Relaxed structures from a DFT study of the etch step (*N)2(*NH)Ge(NH2) + HCl(g) → (*N)2(*NH)GeCl + NH3(g) (HCl replacing NH2; Ge in place of the reacting Si atom) on β-Si3N4(0001) with 6.0 NH2 and 6.0 NH per nm²

They can include metastable forms, forms that only their symmetry keeps from distorting, and reference structures, such as a clean host or a free molecule. Many lattices were held, and may come from another functional. Learned potentials proposed many of the starting structures, and made any amorphous part.

A slab (1 Ge, 45 H, 69 N and 44 Si atoms), relaxed in r2SCAN+rVV10 with the first 60 atoms held:
159
Lattice="13.1581 0 0 -6.5791 11.3953 0 0 0 22.5" pbc="T T F"
H 10.907 0.976 6
H 6.859 1.361 6
H 1.971 1.461 6
H 4.328 4.775 6
H 0.28 5.159 6
H 8.55 5.26 6
H -2.251 8.573 6
H 6.859 8.958 6
H 1.971 9.058 6
H 4.546 1.866 6.36
H -0.657 2.727 6.36
H 9.269 3.005 6.359
H -2.033 5.664 6.36
H 5.922 6.525 6.36
H 2.689 6.803 6.359
H 4.546 9.463 6.36
H -0.657 10.323 6.36
H -3.89 10.602 6.359
N 8.772 0 7.197
Si 10.487 0.212 7.197
Si 7.731 1.379 7.197
Si 1.52 2.207 7.197
N -0.203 2.392 7.197
N 4.609 2.426 7.197
N 8.752 2.779 7.197
N 2.193 3.798 7.197
Si 3.908 4.011 7.197
Si 1.152 5.177 7.197
Si 8.099 6.006 7.197
N -1.97 6.225 7.197
N 6.376 6.191 7.197
N 2.173 6.577 7.197
N -4.386 7.597 7.197
Si -2.672 7.809 7.197
Si 7.731 8.975 7.197
Si 1.52 9.804 7.197
N -0.203 9.989 7.197
N 4.609 10.023 7.197
N -4.406 10.375 7.197
N 4.386 0 8.649
N 10.985 1.02 8.649
N 1.97 1.372 8.649
N 6.783 1.406 8.649
Si 5.059 1.591 8.649
Si -1.152 2.42 8.649
Si 9.251 3.586 8.649
N -2.193 3.799 8.649
N 4.406 4.818 8.649
N 0.203 5.205 8.649
N 8.549 5.171 8.649
Si -1.52 5.389 8.649
Si 5.427 6.218 8.649
Si 2.672 7.384 8.649
N 4.386 7.597 8.649
N -2.173 8.617 8.649
N 1.97 8.969 8.649
N 6.782 9.003 8.649
Si 5.059 9.188 8.649
Si -1.152 10.017 8.649
Si -3.908 11.183 8.649
N 8.77 0.003 10.127
Si 10.49 0.202 10.101
Si 7.735 1.393 10.102
Si 1.504 2.207 10.098
N -0.222 2.397 10.103
N 4.617 2.414 10.094
N 8.757 2.795 10.094
N 2.192 3.798 10.143
Si 3.915 4 10.105
Si 1.159 5.19 10.107
Si 8.085 6.006 10.1
N -1.958 6.213 10.094
N 6.362 6.195 10.091
N 2.181 6.592 10.097
N -4.385 7.593 10.131
Si -2.665 7.797 10.101
Si 7.739 8.981 10.099
Si 1.507 9.808 10.099
N -0.217 9.987 10.093
N 4.618 10.013 10.093
N -4.385 10.37 10.085
N 1.963 1.338 11.511
Si -3.898 11.176 11.543
N 10.982 1.004 11.556
N 6.789 1.423 11.555
Si 5.068 1.586 11.555
Si -1.176 2.411 11.563
Si 9.241 3.605 11.555
N 10.958 3.805 11.641
N 4.42 4.807 11.555
N 0.219 5.222 11.566
N 8.528 5.178 11.555
Si -1.504 5.388 11.556
Si 5.42 6.216 11.551
Si 2.672 7.411 11.552
N 4.39 7.605 11.642
N -2.168 8.6 11.555
N 1.955 8.98 11.552
N 6.798 9.025 11.555
Si 5.078 9.192 11.555
Si -1.157 10.001 11.555
N -2.185 11.389 11.647
N 4.539 2.454 12.93
N 8.748 2.728 12.936
N 6.427 6.236 12.929
N -2.024 6.252 12.935
N 2.177 6.556 12.945
N -0.157 10.008 12.939
N 4.562 10.056 12.937
N -4.404 10.334 12.941
Si 10.468 0.23 13.02
Si 7.719 1.365 13.015
N -0.241 2.413 12.994
Si 3.921 4.048 13.031
Si 1.146 5.198 13.034
Si 8.118 6.017 13.014
Si -2.68 7.827 13.018
Si 7.725 8.969 13.019
Si 1.537 9.807 13.016
Ge 1.554 2.179 13.083
N 8.764 0.001 13.172
N 2.222 3.872 13.243
N -4.385 7.606 13.182
H 9.506 2.674 13.619
H -0.529 3.162 13.625
H -2.452 5.619 13.613
H 2.94 6.505 13.621
H 6.084 6.911 13.613
H 4.147 9.421 13.62
H -3.645 10.286 13.624
H -0.498 10.69 13.619
H 4.178 1.828 13.65
N 10.873 1.121 14.444
N 6.716 1.296 14.42
N 4.401 4.938 14.43
N 0.129 5.125 14.43
N 8.676 5.182 14.42
N -2.238 8.727 14.425
N 6.723 8.901 14.424
N 2.105 8.988 14.429
H 8.371 4.226 14.546
H -0.561 5.855 14.545
N 2.179 1.319 14.588
H 11.842 1.372 14.582
H 6.059 2.052 14.564
H 5.383 5.138 14.557
H 1.793 8.037 14.571
H -1.258 8.934 14.559
H 6.051 9.646 14.554
H 1.784 0.389 14.681
H 10.443 0.773 15.291
H 7.21 1.073 15.274
H 3.964 4.626 15.288
H 0.625 4.94 15.292
H 8.61 5.712 15.28
H -2.674 8.411 15.281
H 7.215 8.689 15.282
H 2.034 9.532 15.279
H 1.942 1.873 15.406

A slab (1 Ge, 45 H, 69 N and 44 Si atoms), relaxed in r2SCAN+rVV10 with the first 60 atoms held:
159
Lattice="13.1581 0 0 -6.5791 11.3953 0 0 0 25" pbc="T T F"
H 10.907 0.976 6
H 6.859 1.361 6
H 1.971 1.461 6
H 4.328 4.775 6
H 0.28 5.159 6
H 8.55 5.26 6
H -2.251 8.573 6
H 6.859 8.958 6
H 1.971 9.058 6
H 4.546 1.866 6.36
H -0.657 2.727 6.36
H 9.269 3.005 6.359
H -2.033 5.664 6.36
H 5.922 6.525 6.36
H 2.689 6.803 6.359
H 4.546 9.463 6.36
H -0.657 10.323 6.36
H -3.89 10.602 6.359
N 8.772 0 7.197
Si 10.487 0.212 7.197
Si 7.731 1.379 7.197
Si 1.52 2.207 7.197
N -0.203 2.392 7.197
N 4.609 2.426 7.197
N 8.752 2.779 7.197
N 2.193 3.798 7.197
Si 3.908 4.011 7.197
Si 1.152 5.177 7.197
Si 8.099 6.006 7.197
N -1.97 6.225 7.197
N 6.376 6.191 7.197
N 2.173 6.577 7.197
N -4.386 7.597 7.197
Si -2.672 7.809 7.197
Si 7.731 8.975 7.197
Si 1.52 9.804 7.197
N -0.203 9.989 7.197
N 4.609 10.023 7.197
N -4.406 10.375 7.197
N 4.386 0 8.649
N 10.985 1.02 8.649
N 1.97 1.372 8.649
N 6.783 1.406 8.649
Si 5.059 1.591 8.649
Si -1.152 2.42 8.649
Si 9.251 3.586 8.649
N -2.193 3.799 8.649
N 4.406 4.818 8.649
N 0.203 5.205 8.649
N 8.549 5.171 8.649
Si -1.52 5.389 8.649
Si 5.427 6.218 8.649
Si 2.672 7.384 8.649
N 4.386 7.597 8.649
N -2.173 8.617 8.649
N 1.97 8.969 8.649
N 6.782 9.003 8.649
Si 5.059 9.188 8.649
Si -1.152 10.017 8.649
Si -3.908 11.183 8.649
N 8.77 0.003 10.128
Si 10.49 0.202 10.101
Si 7.736 1.393 10.102
Si 1.504 2.207 10.098
N -0.222 2.397 10.103
N 4.617 2.414 10.094
N 8.757 2.794 10.094
N 2.192 3.798 10.144
Si 3.915 4 10.105
Si 1.159 5.19 10.107
Si 8.085 6.005 10.1
N -1.958 6.213 10.093
N 6.362 6.195 10.091
N 2.181 6.591 10.096
N -4.385 7.593 10.131
Si -2.665 7.797 10.101
Si 7.739 8.981 10.099
Si 1.507 9.808 10.099
N -0.217 9.986 10.092
N 4.618 10.013 10.093
N -4.385 10.37 10.085
N 1.963 1.338 11.511
Si -3.898 11.176 11.543
N 10.983 1.004 11.556
N 6.79 1.422 11.555
Si 5.069 1.585 11.555
Si -1.176 2.411 11.563
Si 9.241 3.605 11.555
N 10.958 3.805 11.641
N 4.42 4.807 11.555
N 0.218 5.222 11.566
N 8.527 5.177 11.556
Si -1.505 5.388 11.555
Si 5.42 6.215 11.551
Si 2.672 7.41 11.551
N 4.39 7.604 11.642
N -2.167 8.6 11.555
N 1.955 8.979 11.552
N 6.798 9.024 11.555
Si 5.078 9.191 11.555
Si -1.156 10 11.555
N -2.184 11.388 11.647
N 4.538 2.454 12.93
N 8.749 2.727 12.936
N 6.427 6.236 12.929
N -2.025 6.251 12.935
N 2.178 6.555 12.944
N -0.157 10.007 12.939
N 4.562 10.055 12.936
N -4.403 10.333 12.941
Si 10.468 0.229 13.021
Si 7.719 1.365 13.015
N -0.241 2.414 12.994
Si 3.921 4.047 13.031
Si 1.146 5.197 13.034
Si 8.117 6.017 13.015
Si -2.681 7.827 13.018
Si 7.725 8.969 13.019
Si 1.537 9.806 13.016
Ge 1.554 2.178 13.084
N 8.764 0.001 13.173
N 2.222 3.871 13.243
N -4.385 7.605 13.182
H 9.507 2.672 13.618
H -0.527 3.165 13.624
H -2.455 5.618 13.611
H 2.942 6.504 13.619
H 6.084 6.911 13.613
H 4.148 9.419 13.619
H -3.645 10.286 13.623
H -0.498 10.689 13.618
H 4.18 1.827 13.651
N 10.875 1.12 14.443
N 6.715 1.296 14.421
N 4.401 4.938 14.43
N 0.129 5.126 14.429
N 8.675 5.181 14.421
N -2.238 8.725 14.425
N 6.723 8.901 14.425
N 2.105 8.986 14.429
H 8.373 4.224 14.546
H -0.564 5.855 14.539
N 2.177 1.317 14.589
H 11.844 1.376 14.577
H 6.061 2.053 14.565
H 5.383 5.137 14.556
H 1.793 8.035 14.571
H -1.257 8.932 14.558
H 6.052 9.647 14.554
H 1.783 0.386 14.677
H 10.449 0.772 15.292
H 7.208 1.069 15.274
H 3.965 4.625 15.288
H 0.625 4.947 15.293
H 8.607 5.709 15.281
H -2.671 8.404 15.281
H 7.217 8.692 15.283
H 2.036 9.53 15.279
H 1.935 1.868 15.407

A slab (1 Cl, 1 Ge, 46 H, 69 N and 44 Si atoms), relaxed in r2SCAN+rVV10 with the first 60 atoms held:
161
Lattice="13.1581 0 0 -6.5791 11.3953 0 0 0 25" pbc="T T F"
H 10.907 0.976 6
H 6.859 1.361 6
H 1.971 1.461 6
H 4.328 4.775 6
H 0.28 5.159 6
H 8.55 5.26 6
H -2.251 8.573 6
H 6.859 8.958 6
H 1.971 9.058 6
H 4.546 1.866 6.36
H -0.657 2.727 6.36
H 9.269 3.005 6.359
H -2.033 5.664 6.36
H 5.922 6.525 6.36
H 2.689 6.803 6.359
H 4.546 9.463 6.36
H -0.657 10.323 6.36
H -3.89 10.602 6.359
N 8.772 0 7.197
Si 10.487 0.212 7.197
Si 7.731 1.379 7.197
Si 1.52 2.207 7.197
N -0.203 2.392 7.197
N 4.609 2.426 7.197
N 8.752 2.779 7.197
N 2.193 3.798 7.197
Si 3.908 4.011 7.197
Si 1.152 5.177 7.197
Si 8.099 6.006 7.197
N -1.97 6.225 7.197
N 6.376 6.191 7.197
N 2.173 6.577 7.197
N -4.386 7.597 7.197
Si -2.672 7.809 7.197
Si 7.731 8.975 7.197
Si 1.52 9.804 7.197
N -0.203 9.989 7.197
N 4.609 10.023 7.197
N -4.406 10.375 7.197
N 4.386 0 8.649
N 10.985 1.02 8.649
N 1.97 1.372 8.649
N 6.783 1.406 8.649
Si 5.059 1.591 8.649
Si -1.152 2.42 8.649
Si 9.251 3.586 8.649
N -2.193 3.799 8.649
N 4.406 4.818 8.649
N 0.203 5.205 8.649
N 8.549 5.171 8.649
Si -1.52 5.389 8.649
Si 5.427 6.218 8.649
Si 2.672 7.384 8.649
N 4.386 7.597 8.649
N -2.173 8.617 8.649
N 1.97 8.969 8.649
N 6.782 9.003 8.649
Si 5.059 9.188 8.649
Si -1.152 10.017 8.649
Si -3.908 11.183 8.649
N 8.77 0.003 10.124
Si 10.489 0.201 10.101
Si 7.737 1.393 10.102
Si 1.504 2.21 10.094
N -0.222 2.394 10.106
N 4.614 2.415 10.094
N 8.758 2.795 10.094
N 2.19 3.799 10.143
Si 3.914 4.002 10.103
Si 1.157 5.193 10.107
Si 8.086 6.005 10.101
N -1.961 6.212 10.093
N 6.363 6.194 10.09
N 2.181 6.592 10.097
N -4.385 7.593 10.129
Si -2.666 7.797 10.1
Si 7.737 8.979 10.1
Si 1.507 9.809 10.099
N -0.217 9.987 10.092
N 4.618 10.013 10.092
N -4.388 10.372 10.085
N 1.97 1.338 11.513
N 4.415 4.815 11.55
Si -3.894 11.167 11.544
N 10.978 1.002 11.557
N 6.792 1.422 11.552
Si 5.074 1.586 11.551
Si -1.182 2.405 11.563
Si 9.238 3.603 11.558
N 10.959 3.801 11.647
N 0.214 5.225 11.564
N 8.529 5.177 11.556
Si -1.509 5.388 11.557
Si 5.421 6.219 11.551
Si 2.671 7.414 11.552
N 4.388 7.605 11.643
N -2.171 8.601 11.552
N 1.955 8.982 11.552
N 6.795 9.013 11.552
Si 5.076 9.193 11.557
Si -1.157 10 11.554
N -2.183 11.39 11.649
N 4.534 2.469 12.912
N 8.739 2.731 12.939
N 6.423 6.229 12.934
N -2.027 6.254 12.933
N 2.169 6.564 12.946
N -0.16 9.998 12.937
N 4.561 10.057 12.936
N -4.415 10.323 12.922
Si 10.463 0.229 13.027
Si 7.714 1.366 13.023
Ge 1.549 2.219 13.049
N -0.236 2.402 12.996
Si 3.924 4.06 13.027
Si 1.133 5.213 13.035
Si 8.116 6.014 13.018
Si -2.688 7.83 13.014
Si 7.718 8.967 13.021
Si 1.536 9.804 13.02
N 8.756 0.001 13.166
N 2.221 3.889 13.216
N -4.389 7.604 13.181
H 9.493 2.677 13.627
H -0.538 3.127 13.649
H -2.457 5.623 13.612
H 2.924 6.521 13.631
H 6.085 6.91 13.616
H 4.169 9.426 13.635
H -0.526 10.645 13.634
H 4.396 1.867 13.715
H -3.76 10.399 13.695
N 10.866 1.121 14.447
N 6.713 1.328 14.418
N 4.387 4.929 14.44
N 0.131 5.11 14.432
N 8.68 5.183 14.424
N -2.21 8.699 14.441
N 6.72 8.896 14.428
N 2.089 8.993 14.442
H 11.84 1.313 14.635
H 8.386 4.225 14.557
H 5.362 5.146 14.587
H -0.568 5.823 14.583
H 1.778 8.04 14.573
H -1.207 8.795 14.557
H 6.083 9.671 14.567
H 6.192 2.148 14.686
Cl 2.095 1.282 14.969
H 6.992 0.774 15.218
H 10.376 0.819 15.278
H 3.925 4.629 15.288
H 0.609 4.852 15.285
H 8.614 5.716 15.282
H -2.629 8.31 15.278
H 7.241 8.713 15.278
H 1.953 9.537 15.286
H -1.543 10.56 15.882
N -0.88 10.744 16.634
H 5.337 0.156 17.132
H -0.957 9.961 17.276

A slab (1 Cl, 1 Ge, 46 H, 69 N and 44 Si atoms), relaxed in r2SCAN+rVV10 with the first 60 atoms held:
161
Lattice="13.1581 0 0 -6.5791 11.3953 0 0 0 25" pbc="T T F"
H 10.907 0.976 6
H 6.859 1.361 6
H 1.971 1.461 6
H 4.328 4.775 6
H 0.28 5.159 6
H 8.55 5.26 6
H -2.251 8.573 6
H 6.859 8.958 6
H 1.971 9.058 6
H 4.546 1.866 6.36
H -0.657 2.727 6.36
H 9.269 3.005 6.359
H -2.033 5.664 6.36
H 5.922 6.525 6.36
H 2.689 6.803 6.359
H 4.546 9.463 6.36
H -0.657 10.323 6.36
H -3.89 10.602 6.359
N 8.772 0 7.197
Si 10.487 0.212 7.197
Si 7.731 1.379 7.197
Si 1.52 2.207 7.197
N -0.203 2.392 7.197
N 4.609 2.426 7.197
N 8.752 2.779 7.197
N 2.193 3.798 7.197
Si 3.908 4.011 7.197
Si 1.152 5.177 7.197
Si 8.099 6.006 7.197
N -1.97 6.225 7.197
N 6.376 6.191 7.197
N 2.173 6.577 7.197
N -4.386 7.597 7.197
Si -2.672 7.809 7.197
Si 7.731 8.975 7.197
Si 1.52 9.804 7.197
N -0.203 9.989 7.197
N 4.609 10.023 7.197
N -4.406 10.375 7.197
N 4.386 0 8.649
N 10.985 1.02 8.649
N 1.97 1.372 8.649
N 6.783 1.406 8.649
Si 5.059 1.591 8.649
Si -1.152 2.42 8.649
Si 9.251 3.586 8.649
N -2.193 3.799 8.649
N 4.406 4.818 8.649
N 0.203 5.205 8.649
N 8.549 5.171 8.649
Si -1.52 5.389 8.649
Si 5.427 6.218 8.649
Si 2.672 7.384 8.649
N 4.386 7.597 8.649
N -2.173 8.617 8.649
N 1.97 8.969 8.649
N 6.782 9.003 8.649
Si 5.059 9.188 8.649
Si -1.152 10.017 8.649
Si -3.908 11.183 8.649
N 8.768 0.006 10.121
Si 10.488 0.204 10.103
Si 7.736 1.394 10.102
Si 1.502 2.21 10.085
N -0.223 2.392 10.106
N 4.611 2.415 10.097
N 8.754 2.798 10.096
N 2.19 3.797 10.143
Si 3.912 4.006 10.106
Si 1.156 5.194 10.115
Si 8.084 6.005 10.101
N -1.955 6.21 10.097
N 6.361 6.197 10.092
N 2.183 6.592 10.095
N 8.773 7.592 10.131
Si -2.664 7.792 10.099
Si 7.738 8.979 10.099
Si 1.511 9.81 10.097
N -0.214 9.983 10.09
N 4.619 10.017 10.092
N -4.383 10.368 10.084
N 1.978 1.334 11.494
Si 5.069 1.582 11.548
Si 2.674 7.415 11.55
N 1.961 8.987 11.548
Si -1.15 9.991 11.549
Si -3.885 11.169 11.535
N 10.967 1.007 11.557
N 6.789 1.416 11.557
Si -1.183 2.404 11.565
Si 9.241 3.61 11.557
N 10.96 3.802 11.648
N 4.409 4.819 11.554
N 0.226 5.221 11.577
N 8.527 5.181 11.558
Si -1.493 5.384 11.563
Si 5.417 6.221 11.553
N 4.393 7.613 11.644
N -2.172 8.599 11.552
N 6.801 9.037 11.557
Si 5.078 9.202 11.558
N -2.176 11.38 11.643
N 4.529 2.456 12.919
N 8.738 2.74 12.941
N 6.425 6.235 12.932
N -2.024 6.25 12.935
N 2.168 6.571 12.934
N -0.152 9.996 12.935
N 4.574 10.07 12.94
Si 10.474 0.241 13.042
Si 7.73 1.366 13.01
Ge 1.559 2.241 13.011
N -0.226 2.363 12.981
Si 3.934 4.062 13.042
Si 8.117 6.019 13.02
Si -2.681 7.817 13.013
Si 7.722 8.97 13.023
Si 1.546 9.801 13.02
N -4.377 10.333 12.954
Si 1.133 5.223 13.079
N 8.76 -0.001 13.162
N 2.232 3.89 13.238
N -4.387 7.612 13.177
H 9.508 2.667 13.612
H -2.437 5.618 13.623
H 6.074 6.899 13.622
H 4.19 9.432 13.639
H -3.565 10.169 13.56
H -0.543 10.606 13.648
H -0.585 2.931 13.746
H 2.876 6.604 13.664
H 4.823 1.986 13.768
H 1.817 0.242 14.357
N 6.737 1.369 14.449
N 8.686 5.2 14.424
N -2.243 8.732 14.419
N 6.734 8.927 14.433
N 2.098 8.994 14.438
N 10.815 1.131 14.464
N 4.425 4.872 14.462
N 0.23 5.232 14.508
N 1.97 1.233 14.595
H 8.442 4.23 14.562
H 5.378 5.148 14.635
H -0.581 5.817 14.62
H -1.252 8.86 14.576
H 6.078 9.682 14.585
H 1.736 8.076 14.655
H 11.727 1.394 14.823
H 6.49 2.29 14.796
H 2.934 1.354 14.892
H 7.164 0.853 15.21
H 10.192 0.945 15.239
H 0.292 4.49 15.203
H 3.863 4.764 15.293
H 8.67 5.725 15.287
H -2.692 8.399 15.264
H 7.222 8.689 15.287
H 2.171 9.57 15.266
H 1.296 1.602 15.363
Cl 0.032 2.485 16.424

A slab (1 Cl, 1 Ge, 43 H, 68 N and 44 Si atoms), relaxed in r2SCAN+rVV10 with the first 60 atoms held:
157
Lattice="13.1581 0 0 -6.5791 11.3953 0 0 0 25" pbc="T T F"
H 10.907 0.976 6
H 6.859 1.361 6
H 1.971 1.461 6
H 4.328 4.775 6
H 0.28 5.159 6
H 8.55 5.26 6
H -2.251 8.573 6
H 6.859 8.958 6
H 1.971 9.058 6
H 4.546 1.866 6.36
H -0.657 2.727 6.36
H 9.269 3.005 6.359
H -2.033 5.664 6.36
H 5.922 6.525 6.36
H 2.689 6.803 6.359
H 4.546 9.463 6.36
H -0.657 10.323 6.36
H -3.89 10.602 6.359
N 8.772 0 7.197
Si 10.487 0.212 7.197
Si 7.731 1.379 7.197
Si 1.52 2.207 7.197
N -0.203 2.392 7.197
N 4.609 2.426 7.197
N 8.752 2.779 7.197
N 2.193 3.798 7.197
Si 3.908 4.011 7.197
Si 1.152 5.177 7.197
Si 8.099 6.006 7.197
N -1.97 6.225 7.197
N 6.376 6.191 7.197
N 2.173 6.577 7.197
N -4.386 7.597 7.197
Si -2.672 7.809 7.197
Si 7.731 8.975 7.197
Si 1.52 9.804 7.197
N -0.203 9.989 7.197
N 4.609 10.023 7.197
N -4.406 10.375 7.197
N 4.386 0 8.649
N 10.985 1.02 8.649
N 1.97 1.372 8.649
N 6.783 1.406 8.649
Si 5.059 1.591 8.649
Si -1.152 2.42 8.649
Si 9.251 3.586 8.649
N -2.193 3.799 8.649
N 4.406 4.818 8.649
N 0.203 5.205 8.649
N 8.549 5.171 8.649
Si -1.52 5.389 8.649
Si 5.427 6.218 8.649
Si 2.672 7.384 8.649
N 4.386 7.597 8.649
N -2.173 8.617 8.649
N 1.97 8.969 8.649
N 6.782 9.003 8.649
Si 5.059 9.188 8.649
Si -1.152 10.017 8.649
Si -3.908 11.183 8.649
N 8.77 0.003 10.126
Si 10.49 0.2 10.101
Si 7.737 1.392 10.101
Si 1.505 2.21 10.094
N -0.221 2.394 10.104
N 4.615 2.414 10.095
N 8.758 2.794 10.094
N 2.192 3.799 10.141
Si 3.915 4.002 10.104
Si 1.157 5.193 10.107
Si 8.085 6.006 10.1
N -1.959 6.213 10.093
N 6.362 6.194 10.09
N 2.181 6.593 10.097
N -4.384 7.593 10.129
Si -2.665 7.797 10.101
Si 7.738 8.979 10.099
Si 1.506 9.809 10.099
N -0.218 9.987 10.093
N 4.617 10.013 10.092
N -4.388 10.373 10.085
N 1.971 1.339 11.515
Si -3.896 11.166 11.545
N 10.979 1.003 11.556
N 6.791 1.421 11.554
Si 5.071 1.583 11.552
Si -1.182 2.408 11.56
Si 9.24 3.606 11.555
N 10.959 3.804 11.643
N 4.42 4.809 11.553
N 0.216 5.225 11.564
N 8.527 5.177 11.555
Si -1.507 5.391 11.557
Si 5.421 6.217 11.552
Si 2.671 7.414 11.553
N 4.388 7.604 11.642
N -2.168 8.599 11.554
N 1.955 8.983 11.552
N 6.796 9.012 11.55
Si 5.078 9.19 11.554
Si -1.157 9.997 11.557
N -2.184 11.388 11.649
N 4.541 2.461 12.922
N 8.749 2.729 12.935
N 6.423 6.229 12.933
N -2.024 6.256 12.934
N 2.169 6.564 12.946
N -0.156 10.005 12.94
N 4.564 10.056 12.932
N -4.418 10.326 12.924
Si 10.47 0.228 13.025
Si 7.721 1.366 13.015
N -0.242 2.409 12.994
Si 3.927 4.055 13.03
Si 1.136 5.21 13.034
Si 8.116 6.015 13.017
Si -2.686 7.832 13.022
Si 7.719 8.966 13.019
Si 1.538 9.806 13.02
Ge 1.542 2.217 13.051
N 8.764 0.002 13.175
N 2.224 3.886 13.213
N -4.389 7.603 13.178
H 9.505 2.679 13.619
H -0.539 3.14 13.642
H -2.445 5.624 13.616
H 2.924 6.522 13.632
H 6.084 6.909 13.616
H 4.178 9.421 13.631
H -0.517 10.659 13.634
H 4.342 1.849 13.707
H -3.747 10.383 13.686
N 10.878 1.114 14.449
N 6.726 1.317 14.432
N 4.39 4.926 14.441
N 0.132 5.107 14.429
N 8.677 5.18 14.422
N -2.239 8.716 14.434
N 6.719 8.895 14.427
N 2.103 8.992 14.435
H 11.853 1.318 14.621
H 6.165 2.133 14.637
H 8.375 4.223 14.551
H 5.366 5.144 14.584
H -0.56 5.827 14.584
H 1.779 8.048 14.596
H -1.257 8.894 14.592
H 6.098 9.682 14.569
Cl 2.065 1.284 14.968
H 10.415 0.785 15.286
H 7.226 1.021 15.262
H 3.934 4.62 15.291
H 0.607 4.84 15.281
H 8.613 5.711 15.28
H -2.705 8.42 15.282
H 7.241 8.704 15.273
H 2.069 9.546 15.28
